Relaxed structures from a DFT study of W at the coincidence interface of Ru(0001) with N-terminated WC-type TaN(0001)

They can include metastable forms and reference structures, such as a clean host or a free molecule. Learned potentials proposed many of the starting structures, and made any amorphous part.

A slab (N52Ru95Ta39W), relaxed in r2SCAN with the first 42 atoms held:
187
Lattice="10.8172 0 0 -5.4086 9.368 0 0 0 33.39" pbc="T T F"
Ta 4.583 0.255 13.347
Ta -0.413 1.661 13.347
Ta 8.302 3.828 13.335
Ta 3.303 5.285 13.347
Ta 6.23 6.021 13.335
Ta -1.652 6.719 13.335
Ta 7.492 0.954 13.354
Ta 2.491 2.4 13.387
Ta 5.381 3.136 13.359
Ta 0.409 4.535 13.359
Ta 1.243 7.454 13.354
Ta 4.147 8.16 13.354
Ta -3.725 8.898 13.359
N -2.918 5.523 14.436
N 7.064 2.662 14.49
N -0.89 3.343 14.483
N 4.998 4.857 14.483
N -0.022 6.229 14.49
N 5.84 7.677 14.49
N -2.044 8.369 14.483
N 9.161 0.468 14.593
N 1.214 1.15 14.598
N 4.213 1.919 14.598
N 2.047 4.132 14.598
N 2.891 6.958 14.593
N 0.83 9.143 14.593
Ru 2.39 0.808 16.337
Ru 5.179 0.779 16.27
Ru 7.926 0.835 16.33
Ru -0.256 0.883 16.27
Ru 3.921 3.108 16.337
Ru 1.163 3.284 16.337
Ru 2.551 5.538 16.27
Ru 3.827 7.844 16.33
Ru 1.129 7.889 16.33
Ru 6.608 3.131 16.376
Ru -1.511 3.24 16.385
Ru 5.219 5.446 16.385
Ru -2.918 5.523 16.42
Ru -0.2 5.601 16.376
Ru -4.344 7.837 16.376
Ru -1.644 7.882 16.385
N 9.145 0.488 6.51
N 1.241 1.208 6.514
N 4.154 1.928 6.514
N 7.065 2.649 6.506
N -0.841 3.37 6.507
N 2.074 4.09 6.514
N 4.987 4.813 6.507
N -2.919 5.531 6.499
N -0.006 6.25 6.506
N 2.907 6.972 6.51
N 5.818 7.695 6.507
N -2.087 8.412 6.507
N 0.825 9.133 6.51
Ta 4.567 0.24 7.512
Ta 7.479 0.962 7.509
Ta -0.422 1.685 7.511
Ta 2.49 2.402 7.522
Ta 5.399 3.124 7.512
Ta 8.312 3.844 7.501
Ta 0.411 4.561 7.512
Ta 3.324 5.283 7.511
Ta 6.236 6.008 7.501
Ta -1.67 6.725 7.501
Ta 1.243 7.444 7.509
Ta 4.155 8.17 7.508
Ta -3.749 8.891 7.512
N 9.148 0.476 9.092
N 1.248 1.2 9.099
N 4.151 1.922 9.099
N 7.063 2.636 9.089
N -0.834 3.355 9.09
N 2.074 4.076 9.099
N 4.981 4.8 9.09
N -2.918 5.522 9.081
N 0 6.241 9.089
N 2.905 6.964 9.092
N 5.819 7.689 9.089
N -2.083 8.41 9.09
N 0.828 9.126 9.092
Ta 4.573 0.242 10.469
Ta 7.484 0.959 10.467
Ta -0.419 1.676 10.469
Ta 2.491 2.4 10.486
Ta 5.4 3.123 10.469
Ta 8.315 3.838 10.456
Ta 0.411 4.558 10.469
Ta 3.319 5.282 10.469
Ta 6.233 6.005 10.456
Ta -1.667 6.724 10.456
Ta 1.242 7.445 10.468
Ta 4.155 8.164 10.467
Ta -3.746 8.887 10.469
N -2.918 5.522 11.845
N 9.152 0.469 11.89
N 1.253 1.197 11.896
N 4.152 1.93 11.896
N 7.067 2.637 11.869
N -0.836 3.344 11.866
N 2.067 4.074 11.896
N 4.972 4.809 11.866
N -0.003 6.244 11.869
N 2.897 6.965 11.89
N 5.817 7.686 11.869
N -2.072 8.415 11.866
N 0.832 9.134 11.89
Ru 1.137 1.634 18.402
Ru 3.829 1.611 18.402
Ru 6.528 1.603 18.412
Ru 9.247 1.62 18.408
Ru -0.201 3.959 18.441
Ru 2.503 3.956 18.404
Ru 5.184 3.954 18.441
Ru 1.161 6.295 18.411
Ru 3.846 6.307 18.405
Ru -0.213 8.642 18.406
Ru 2.49 8.646 18.389
Ru -2.922 8.66 18.438
Ru 5.191 8.67 18.412
Ru 7.892 3.961 18.456
Ru -1.56 6.299 18.453
Ru 6.548 6.311 18.453
Ru -0.216 0.847 20.54
Ru 5.186 0.831 20.54
Ru 7.896 0.84 20.529
Ru 2.5 5.52 20.544
Ru 1.139 7.861 20.532
Ru 3.844 7.865 20.532
Ru 2.482 0.842 20.566
Ru -1.566 3.185 20.556
Ru 1.146 3.186 20.564
Ru 3.842 3.172 20.564
Ru 6.549 3.174 20.556
Ru -2.918 5.524 20.57
Ru -0.21 5.529 20.559
Ru 5.199 5.52 20.558
Ru -4.277 7.866 20.558
Ru -1.57 7.863 20.557
Ru 1.136 1.619 22.71
Ru 3.843 1.62 22.709
Ru 6.552 1.613 22.699
Ru 9.244 1.612 22.695
Ru -0.214 3.969 22.698
Ru 2.489 3.966 22.712
Ru 5.192 3.968 22.698
Ru 7.898 3.96 22.71
Ru -1.559 6.303 22.704
Ru 1.139 6.307 22.711
Ru 3.84 6.306 22.708
Ru 6.538 6.303 22.703
Ru -2.92 8.648 22.704
Ru -0.21 8.647 22.704
Ru 2.489 8.647 22.698
Ru 5.189 8.646 22.706
Ru -0.219 0.839 24.828
Ru 2.487 0.84 24.839
Ru 5.195 0.839 24.829
Ru 7.898 0.839 24.845
Ru -1.565 3.179 24.843
Ru 1.135 3.182 24.834
Ru 3.841 3.182 24.834
Ru 6.541 3.179 24.845
Ru -2.921 5.526 24.847
Ru -0.215 5.523 24.848
Ru 2.488 5.524 24.842
Ru 5.192 5.522 24.848
Ru -4.274 7.865 24.832
Ru -1.568 7.867 24.832
Ru 1.137 7.867 24.843
Ru 3.839 7.866 24.843
Ru 1.127 1.627 26.88
Ru 3.852 1.628 26.88
Ru 6.539 1.592 26.897
Ru 9.257 1.591 26.898
Ru -0.187 3.972 26.897
Ru 2.489 3.96 26.892
Ru 5.166 3.968 26.898
W 7.899 3.961 26.874
Ru -1.545 6.326 26.895
Ru 1.124 6.3 26.895
Ru 3.854 6.297 26.894
Ru 6.525 6.325 26.896
Ru -2.922 8.636 26.876
Ru -0.214 8.647 26.889
Ru 5.192 8.647 26.889
Ru 2.489 8.662 26.893

A slab (N52Ru96Ta39W), relaxed in r2SCAN with the first 42 atoms held:
188
Lattice="10.8172 0 0 -5.4086 9.368 0 0 0 33.39" pbc="T T F"
Ta 4.583 0.255 13.347
Ta -0.413 1.661 13.347
Ta 8.302 3.828 13.335
Ta 3.303 5.285 13.347
Ta 6.23 6.021 13.335
Ta -1.652 6.719 13.335
Ta 7.492 0.954 13.354
Ta 2.491 2.4 13.387
Ta 5.381 3.136 13.359
Ta 0.409 4.535 13.359
Ta 1.243 7.454 13.354
Ta 4.147 8.16 13.354
Ta -3.725 8.898 13.359
N -2.918 5.523 14.436
N 7.064 2.662 14.49
N -0.89 3.343 14.483
N 4.998 4.857 14.483
N -0.022 6.229 14.49
N 5.84 7.677 14.49
N -2.044 8.369 14.483
N 9.161 0.468 14.593
N 1.214 1.15 14.598
N 4.213 1.919 14.598
N 2.047 4.132 14.598
N 2.891 6.958 14.593
N 0.83 9.143 14.593
Ru 2.39 0.808 16.337
Ru 5.179 0.779 16.27
Ru 7.926 0.835 16.33
Ru -0.256 0.883 16.27
Ru 3.921 3.108 16.337
Ru 1.163 3.284 16.337
Ru 2.551 5.538 16.27
Ru 3.827 7.844 16.33
Ru 1.129 7.889 16.33
Ru 6.608 3.131 16.376
Ru -1.511 3.24 16.385
Ru 5.219 5.446 16.385
Ru -2.918 5.523 16.42
Ru -0.2 5.601 16.376
Ru -4.344 7.837 16.376
Ru -1.644 7.882 16.385
W 10.81 0.003 5.573
N 9.147 0.472 6.312
N 1.233 1.204 6.318
N 5.823 7.694 6.31
N 4.131 1.907 6.497
N 7.089 2.632 6.487
N -0.848 3.362 6.499
N 2.04 4.085 6.48
N 4.984 4.829 6.489
N -2.906 5.549 6.462
N -0.009 6.24 6.469
N 2.904 6.958 6.501
N -2.08 8.41 6.497
N 0.839 9.095 6.475
Ta -1.686 6.729 7.443
Ta 4.584 0.276 7.496
Ta 7.472 0.957 7.542
Ta 5.4 3.118 7.489
Ta 8.275 3.839 7.476
Ta 0.413 4.545 7.459
Ta 3.349 5.248 7.494
Ta 6.237 6.003 7.536
Ta 1.252 7.45 7.451
Ta -0.45 1.742 7.635
Ta 2.489 2.406 7.555
Ta 4.114 8.108 7.631
Ta -3.681 8.882 7.632
N 9.157 0.472 9.061
N 1.236 1.194 9.068
N 4.143 1.928 9.104
N 7.06 2.625 9.092
N -0.833 3.346 9.109
N 2.099 4.059 9.091
N 4.992 4.806 9.093
N -2.947 5.51 9.071
N 0.001 6.242 9.071
N 2.918 6.969 9.111
N 5.818 7.699 9.059
N -2.093 8.417 9.107
N 0.831 9.159 9.085
Ta -1.666 6.72 10.442
Ta 4.573 0.245 10.466
Ta 7.483 0.96 10.463
Ta -0.419 1.679 10.482
Ta 2.492 2.4 10.481
Ta 5.4 3.123 10.464
Ta 8.312 3.838 10.452
Ta 0.414 4.561 10.457
Ta 3.321 5.28 10.466
Ta 6.233 6.004 10.452
Ta 1.239 7.447 10.454
Ta 4.152 8.163 10.481
Ta -3.744 8.886 10.482
N -2.916 5.525 11.842
N 9.151 0.47 11.894
N 1.253 1.197 11.899
N 4.152 1.928 11.893
N 7.069 2.639 11.866
N -0.835 3.351 11.866
N 2.065 4.074 11.892
N 4.97 4.811 11.864
N -0.003 6.245 11.86
N 2.891 6.963 11.889
N 5.817 7.686 11.873
N -2.067 8.41 11.865
N 0.833 9.132 11.887
Ru 1.136 1.634 18.403
Ru 3.83 1.61 18.403
Ru 6.527 1.604 18.411
Ru 9.247 1.62 18.406
Ru -0.201 3.958 18.439
Ru 2.504 3.955 18.403
Ru 5.185 3.952 18.439
Ru 1.162 6.294 18.411
Ru 3.846 6.306 18.406
Ru -0.213 8.642 18.406
Ru 2.49 8.645 18.39
Ru -2.922 8.658 18.439
Ru 5.191 8.67 18.411
Ru 7.893 3.96 18.452
Ru -1.562 6.298 18.452
Ru 6.549 6.31 18.452
Ru -0.216 0.847 20.542
Ru 5.187 0.831 20.542
Ru 7.896 0.839 20.529
Ru 2.5 5.518 20.542
Ru 1.138 7.86 20.53
Ru 3.845 7.865 20.53
Ru 2.482 0.84 20.565
Ru -1.567 3.185 20.558
Ru 1.146 3.184 20.566
Ru 3.844 3.17 20.566
Ru 6.55 3.174 20.559
Ru -2.918 5.521 20.573
Ru -0.211 5.527 20.559
Ru 5.2 5.519 20.559
Ru -4.276 7.864 20.559
Ru -1.57 7.86 20.558
Ru 1.136 1.617 22.712
Ru 3.843 1.617 22.712
Ru 6.547 1.615 22.706
Ru 9.249 1.614 22.703
Ru -0.214 3.959 22.706
Ru 2.489 3.962 22.712
Ru 5.193 3.959 22.706
Ru 7.897 3.958 22.71
Ru -1.565 6.303 22.711
Ru 1.139 6.305 22.706
Ru 3.839 6.305 22.702
Ru 6.544 6.304 22.71
Ru -2.919 8.646 22.706
Ru -0.211 8.646 22.703
Ru 2.489 8.644 22.693
Ru 5.19 8.645 22.706
Ru -0.218 0.836 24.835
Ru 2.487 0.837 24.841
Ru 5.193 0.836 24.835
Ru 7.897 0.835 24.835
Ru -1.567 3.178 24.838
Ru 1.136 3.179 24.84
Ru 3.84 3.178 24.841
Ru 6.543 3.177 24.839
Ru -2.921 5.521 24.841
Ru -0.215 5.521 24.839
Ru 2.488 5.522 24.835
Ru 5.19 5.52 24.838
Ru -4.274 7.864 24.839
Ru -1.568 7.865 24.838
Ru 1.137 7.864 24.835
Ru 3.838 7.863 24.835
Ru 1.138 1.618 26.888
Ru 3.84 1.619 26.887
Ru 6.547 1.615 26.884
Ru 9.25 1.616 26.884
Ru -0.214 3.96 26.884
Ru 2.488 3.959 26.887
Ru 5.192 3.957 26.883
Ru 7.898 3.957 26.881
Ru -1.566 6.303 26.882
Ru 1.138 6.305 26.884
Ru 3.84 6.302 26.884
Ru 6.543 6.302 26.882
Ru -2.922 8.645 26.884
Ru -0.215 8.644 26.884
Ru 2.489 8.643 26.882
Ru 5.19 8.643 26.884
